Relaxed structures from a DFT study of Ca on Si's site in SiC (P63mc); 4H polytype, quasi-cubic (k) Si site

They can include metastable forms, forms that only their symmetry keeps from distorting, and reference structures, such as a clean host or a free molecule. Many lattices were held, and may come from another functional.

A supercell with the defect (36 C, 1 Ca and 35 Si atoms, charge +1, net moment 3 μB), relaxed in r2SCAN:
72
Lattice="9.228 0 0 4.614 7.9917 0 0 0 10.0714" pbc="T T T"
Si 4.614 2.664 0
Si 7.681 2.704 0.01
Si 10.776 2.704 0.009
Si 6.182 5.3 0.009
Si 12.275 5.3 0.01
Si 7.73 7.981 0.01
Si 10.727 7.981 0.009
C 4.614 2.664 1.883
C 7.693 2.663 1.892
C 10.764 2.664 1.892
C 6.153 5.331 1.892
C 9.228 5.328 1.877
C 12.304 5.331 1.892
C 7.688 7.99 1.892
C 10.768 7.99 1.892
C 0 0 2.265
Si 3.08 1.778 2.522
Si 6.149 1.778 2.522
Si 4.614 4.436 2.522
Si 7.696 4.444 2.519
Si 10.761 4.444 2.519
Si 9.228 7.098 2.519
Si 9.228 1.826 2.58
Si 6.195 7.079 2.58
Si 12.261 7.079 2.58
C 3.077 1.776 4.41
C 6.152 1.777 4.41
C 4.614 4.44 4.41
C 7.695 4.443 4.398
C 10.762 4.443 4.398
C 9.228 7.099 4.398
C 9.229 1.79 4.462
C 6.164 7.097 4.462
C 12.292 7.098 4.462
Si 3.094 0.001 5.035
Si 6.135 0.001 5.035
Si 1.548 2.679 5.035
Si 4.614 2.664 5.036
Si 7.682 2.679 5.035
Si 3.068 5.313 5.035
Si 6.161 5.313 5.035
Si 9.228 5.328 5.031
Si 0 0 5.069
C 4.614 2.664 6.927
C 7.688 2.683 6.903
C 10.769 2.683 6.903
C 6.167 5.317 6.903
C 9.228 5.328 6.918
C 12.29 5.317 6.903
C 7.707 7.985 6.903
C 10.749 7.985 6.903
C 0 0 7.003
Si 1.591 0.919 7.515
Si 4.614 0.888 7.549
Si 7.638 0.918 7.515
Si 3.076 3.553 7.549
Si 6.153 3.552 7.549
Si 9.228 3.553 7.539
Si 4.615 6.156 7.515
Si 7.691 6.216 7.539
Si 10.766 6.216 7.539
C 1.839 1.062 9.335
C 7.39 1.062 9.335
C 4.614 5.869 9.335
C 4.614 0.891 9.444
C 3.079 3.551 9.444
C 6.15 3.551 9.444
C 9.229 3.551 9.439
C 7.689 6.217 9.439
C 10.768 6.217 9.439
Ca 0 0 10.038
Si 9.228 5.328 10.065

A supercell with the defect (128 C, 1 Ca and 127 Si atoms, charge +1, net moment 3 μB), relaxed in r2SCAN:
256
Lattice="12.304 0 0 6.152 10.6556 0 0 0 20.1428" pbc="T T T"
Si 3.125 0.006 0.002
Si 1.569 2.703 0.001
Si 4.618 2.666 -0.001
Si 7.683 2.67 -0.001
Si 10.741 2.732 0.008
Si 6.153 5.319 -0.001
Si 9.24 5.335 0.006
Si 12.307 5.334 0
Si 15.371 5.33 0.007
Si 7.739 7.935 0.009
Si 16.872 7.932 0.011
Si 10.773 7.99 0
Si 13.834 7.987 0.001
Si 12.302 10.646 0.008
Si 15.308 10.646 0.011
C 3.084 0 1.893
C 6.155 -0.001 1.893
C 9.226 0 1.894
C 1.542 2.67 1.893
C 4.615 2.665 1.888
C 7.692 2.665 1.887
C 10.767 2.668 1.893
C 3.077 5.331 1.892
C 6.154 5.33 1.887
C 9.232 5.33 1.892
C 12.306 5.329 1.89
C 4.613 7.991 1.893
C 7.694 7.991 1.893
C 10.769 7.993 1.89
C 13.843 7.993 1.89
C 0.003 0.002 2.244
Si 3.082 1.78 2.528
Si 6.154 1.778 2.523
Si 9.227 1.781 2.528
Si 4.616 4.441 2.523
Si 7.693 4.442 2.523
Si 13.846 4.449 2.529
Si 10.769 4.451 2.531
Si 6.155 7.1 2.529
Si 9.239 7.102 2.531
Si 12.306 7.105 2.525
Si 15.374 7.1 2.532
Si 10.776 9.767 2.529
Si 13.836 9.765 2.532
Si 12.311 1.829 2.571
Si 7.739 9.748 2.571
Si 16.878 9.745 2.575
C 3.079 1.778 4.42
C 6.156 1.779 4.414
C 9.233 1.778 4.419
C 4.618 4.443 4.414
C 7.694 4.443 4.414
C 10.769 4.445 4.419
C 13.847 4.445 4.419
C 6.156 7.108 4.419
C 9.233 7.105 4.419
C 12.308 7.107 4.416
C 15.383 7.105 4.419
C 10.772 9.77 4.419
C 13.844 9.77 4.419
C 12.308 1.797 4.456
C 7.71 9.761 4.456
C 16.906 9.761 4.457
Si 6.154 0.004 5.045
Si 4.618 2.667 5.043
Si 7.69 2.667 5.043
Si 3.08 5.328 5.045
Si 6.154 5.327 5.043
Si 9.229 5.329 5.044
Si 12.307 5.331 5.045
Si 10.77 7.993 5.045
Si 13.843 7.993 5.045
Si 0.003 0.002 5.053
Si 3.091 0.005 5.058
Si 9.218 0.005 5.058
Si 1.55 2.675 5.057
Si 10.76 2.675 5.057
Si 4.613 7.981 5.058
Si 7.696 7.982 5.057
C 0.001 0.001 6.934
C 3.08 0.003 6.936
C 6.153 0.002 6.928
C 9.227 0.003 6.936
C 1.542 2.666 6.936
C 4.616 2.665 6.927
C 7.691 2.665 6.927
C 10.765 2.667 6.936
C 3.079 5.328 6.928
C 6.154 5.328 6.927
C 9.229 5.328 6.928
C 12.305 5.329 6.927
C 4.616 7.989 6.936
C 7.692 7.989 6.936
C 10.767 7.993 6.927
C 13.843 7.993 6.927
Si 1.539 0.889 7.564
Si 4.617 0.89 7.563
Si 7.688 0.89 7.563
Si 10.766 0.889 7.564
Si 3.079 3.553 7.563
Si 6.152 3.552 7.559
Si 9.226 3.553 7.563
Si 12.305 3.553 7.562
Si 4.615 6.213 7.563
Si 7.69 6.213 7.563
Si 10.766 6.216 7.558
Si 13.843 6.215 7.558
Si 6.153 8.879 7.564
Si 9.23 8.879 7.562
Si 12.304 8.881 7.558
Si 15.379 8.879 7.562
C 6.151 3.55 9.449
C 10.764 6.214 9.448
C 13.841 6.214 9.448
C 12.303 8.879 9.448
C 1.537 0.887 9.453
C 4.613 0.887 9.452
C 7.688 0.888 9.452
C 10.764 0.887 9.453
C 3.075 3.55 9.452
C 9.226 3.55 9.452
C 12.303 3.551 9.451
C 4.613 6.214 9.452
C 7.688 6.214 9.452
C 6.151 8.878 9.453
C 9.227 8.878 9.451
C 15.378 8.878 9.451
Si 0 -0.001 10.074
Si 3.075 -0.001 10.074
Si 6.151 0 10.072
Si 9.227 -0.001 10.074
Si 1.537 2.663 10.075
Si 4.614 2.664 10.074
Si 7.689 2.664 10.074
Si 10.766 2.664 10.074
Si 3.076 5.327 10.072
Si 6.152 5.326 10.074
Si 9.227 5.327 10.072
Si 12.304 5.328 10.07
Si 4.613 7.991 10.074
Si 7.69 7.991 10.074
Si 10.766 7.991 10.07
Si 13.841 7.991 10.07
C 0 0 11.96
C 3.075 -0.001 11.961
C 6.151 0.001 11.956
C 9.228 -0.001 11.96
C 1.537 2.663 11.961
C 4.614 2.664 11.96
C 7.689 2.664 11.959
C 10.767 2.663 11.961
C 3.076 5.327 11.956
C 6.152 5.326 11.959
C 9.228 5.327 11.956
C 12.304 5.329 11.954
C 4.613 7.992 11.96
C 7.69 7.992 11.961
C 10.767 7.991 11.954
C 13.841 7.991 11.954
Si 3.078 1.777 12.587
Si 6.152 1.776 12.587
Si 9.227 1.778 12.585
Si 12.305 1.773 12.589
Si 4.615 4.44 12.587
Si 7.691 4.441 12.587
Si 10.768 4.443 12.581
Si 13.842 4.442 12.583
Si 6.153 7.102 12.584
Si 9.232 7.104 12.581
Si 12.305 7.104 12.584
Si 15.378 7.103 12.581
Si 7.688 9.77 12.589
Si 10.768 9.767 12.583
Si 13.84 9.766 12.581
Si 16.921 9.769 12.588
C 3.078 1.778 14.479
C 6.153 1.777 14.482
C 9.228 1.778 14.477
C 12.305 1.773 14.49
C 4.615 4.441 14.482
C 7.692 4.442 14.481
C 10.769 4.447 14.472
C 13.842 4.445 14.473
C 6.154 7.104 14.477
C 9.235 7.104 14.471
C 12.306 7.105 14.478
C 15.376 7.103 14.471
C 7.688 9.771 14.489
C 10.77 9.766 14.473
C 13.839 9.765 14.471
C 16.921 9.77 14.486
Si -0.001 0 15.119
Si 4.614 2.664 15.103
Si 7.69 2.665 15.101
Si 10.765 2.675 15.085
Si 13.844 2.672 15.092
Si 6.153 5.327 15.101
Si 9.231 5.33 15.095
Si 12.305 5.331 15.098
Si 15.378 5.328 15.097
Si 7.699 7.986 15.084
Si 10.769 7.992 15.098
Si 13.84 7.991 15.097
Si 16.91 7.985 15.083
Si 9.236 10.654 15.091
Si 12.303 10.654 15.097
Si 15.371 10.653 15.083
C 4.613 2.663 16.995
C 7.69 2.665 16.993
C 10.764 2.686 16.966
C 13.842 2.681 16.971
C 6.153 5.327 16.993
C 9.232 5.33 16.984
C 12.304 5.331 16.99
C 15.377 5.328 16.985
C 7.709 7.978 16.965
C 10.769 7.991 16.99
C 13.84 7.991 16.989
C 16.9 7.978 16.964
C 9.242 10.647 16.971
C 15.359 10.647 16.964
C 12.302 10.653 16.985
C 18.453 10.654 17.069
Si 1.591 0.918 17.606
Si 4.619 0.885 17.619
Si 7.678 0.886 17.612
Si 10.708 0.921 17.57
Si 3.076 3.557 17.619
Si 6.15 3.55 17.622
Si 9.224 3.561 17.613
Si 12.305 3.555 17.61
Si 4.607 6.206 17.612
Si 7.696 6.207 17.612
Si 10.767 6.216 17.618
Si 13.841 6.215 17.618
Si 6.152 8.813 17.566
Si 9.232 8.879 17.61
Si 12.303 8.879 17.618
Si 15.375 8.877 17.605
C 1.812 1.045 19.424
C 10.431 1.078 19.397
C 6.151 8.489 19.395
C 4.653 0.888 19.516
C 7.652 0.892 19.512
C 3.096 3.585 19.517
C 6.151 3.551 19.518
C 9.206 3.584 19.513
C 12.306 3.551 19.513
C 4.6 6.181 19.512
C 7.707 6.181 19.513
C 10.769 6.217 19.517
C 13.84 6.217 19.517
C 9.23 8.881 19.513
C 12.305 8.877 19.517
C 15.379 8.879 19.512
Ca 18.416 10.63 20.074

A supercell with the defect (36 C, 1 Ca and 35 Si atoms, charge +1, net moment 3 μB), relaxed in HSE06 with r2SCAN's correction to the forces for the k-mesh:
72
Lattice="9.2062 0 0 4.6031 7.9728 0 0 0 10.0483" pbc="T T T"
Si 4.601 2.656 0.002
Si 7.66 2.698 0.012
Si 10.749 2.698 0.012
Si 6.166 5.285 0.012
Si 12.242 5.285 0.012
Si 7.711 7.958 0.012
Si 10.698 7.958 0.012
C 4.604 2.657 1.881
C 7.676 2.657 1.89
C 10.739 2.657 1.89
C 6.139 5.318 1.89
C 9.207 5.315 1.874
C 12.275 5.318 1.89
C 7.671 7.971 1.89
C 10.743 7.971 1.89
C 0.001 0 2.266
Si 3.076 1.776 2.519
Si 6.138 1.776 2.519
Si 4.607 4.428 2.519
Si 7.681 4.435 2.515
Si 10.738 4.435 2.515
Si 9.21 7.082 2.515
Si 9.21 1.827 2.579
Si 6.187 7.062 2.579
Si 12.233 7.063 2.579
C 3.076 1.778 4.402
C 6.145 1.778 4.402
C 4.61 4.436 4.402
C 7.684 4.438 4.39
C 10.743 4.438 4.39
C 9.213 7.088 4.39
C 9.214 1.792 4.455
C 6.156 7.086 4.455
C 12.27 7.087 4.455
Si 3.091 0.004 5.025
Si 6.124 0.004 5.025
Si 1.548 2.677 5.025
Si 4.607 2.662 5.027
Si 7.667 2.677 5.025
Si 3.064 5.304 5.025
Si 6.15 5.303 5.025
Si 9.21 5.319 5.022
Si 0.004 0.004 5.059
C 4.605 2.658 6.913
C 7.671 2.677 6.889
C 10.745 2.677 6.889
C 6.154 5.304 6.889
C 9.208 5.316 6.905
C 12.262 5.304 6.889
C 7.691 7.966 6.889
C 10.725 7.966 6.889
C 0.002 0 6.988
Si 1.585 0.914 7.497
Si 4.602 0.884 7.534
Si 7.619 0.914 7.496
Si 3.068 3.542 7.535
Si 6.137 3.542 7.535
Si 9.205 3.542 7.524
Si 4.602 6.14 7.498
Si 7.671 6.199 7.524
Si 10.739 6.199 7.524
C 1.829 1.055 9.315
C 7.367 1.054 9.315
C 4.598 5.852 9.316
C 4.598 0.885 9.424
C 3.067 3.538 9.424
C 6.13 3.537 9.424
C 9.201 3.537 9.419
C 7.665 6.197 9.419
C 10.736 6.197 9.419
Ca 9.204 0 10.019
Si 9.204 5.313 10.043

A supercell with the defect (36 C, 1 Ca and 35 Si atoms, charge +1, net moment 3 μB), relaxed in PBEsol with r2SCAN's correction to the forces for the k-mesh:
72
Lattice="9.2371 0 0 4.6185 7.9995 0 0 0 10.0796" pbc="T T T"
Si 4.615 2.663 0.003
Si 7.689 2.702 0.016
Si 10.78 2.706 0.016
Si 6.183 5.304 0.014
Si 12.285 5.307 0.014
Si 7.734 7.981 0.016
Si 10.738 7.985 0.014
C 4.619 2.666 1.888
C 7.701 2.666 1.899
C 10.775 2.666 1.899
C 3.079 5.335 1.897
C 6.16 5.334 1.898
C 9.238 5.332 1.88
C 7.696 7.996 1.898
C 10.778 7.997 1.898
C 0.001 -0.001 2.262
Si 3.086 1.781 2.526
Si 6.159 1.781 2.526
Si 4.622 4.442 2.526
Si 7.707 4.45 2.524
Si 10.774 4.45 2.523
Si 9.241 7.106 2.523
Si 9.24 1.822 2.582
Si 6.198 7.09 2.58
Si 12.283 7.091 2.58
C 3.087 1.785 4.416
C 6.165 1.785 4.417
C 4.626 4.451 4.417
C 7.71 4.454 4.404
C 10.78 4.455 4.404
C 9.244 7.112 4.404
C 9.245 1.8 4.472
C 6.177 7.11 4.471
C 12.311 7.112 4.471
Si 3.102 0.005 5.038
Si 6.144 0.005 5.04
Si 1.554 2.687 5.039
Si 4.623 2.671 5.043
Si 7.692 2.687 5.04
Si 3.075 5.322 5.039
Si 6.171 5.321 5.039
Si 9.241 5.338 5.039
Si 0.004 0.005 5.07
C 4.62 2.667 6.935
C 7.697 2.687 6.911
C 10.78 2.687 6.91
C 6.175 5.322 6.911
C 9.239 5.334 6.927
C 12.303 5.324 6.911
C 7.717 7.992 6.91
C 10.761 7.992 6.911
C 0.002 0.002 7.007
Si 1.59 0.917 7.518
Si 7.645 0.917 7.524
Si 9.236 3.555 7.548
Si 4.618 6.162 7.525
Si 7.697 6.219 7.548
Si 10.775 6.22 7.549
Si 4.618 0.887 7.559
Si 3.079 3.555 7.559
Si 6.157 3.553 7.559
C 1.841 1.062 9.341
C 7.393 1.057 9.345
C 4.613 5.872 9.345
C 9.231 3.55 9.448
C 7.69 6.216 9.448
C 10.771 6.217 9.449
C 4.611 0.886 9.455
C 3.075 3.548 9.455
C 6.15 3.546 9.455
Ca 0.004 0.002 10.039
Si 9.234 5.331 10.075
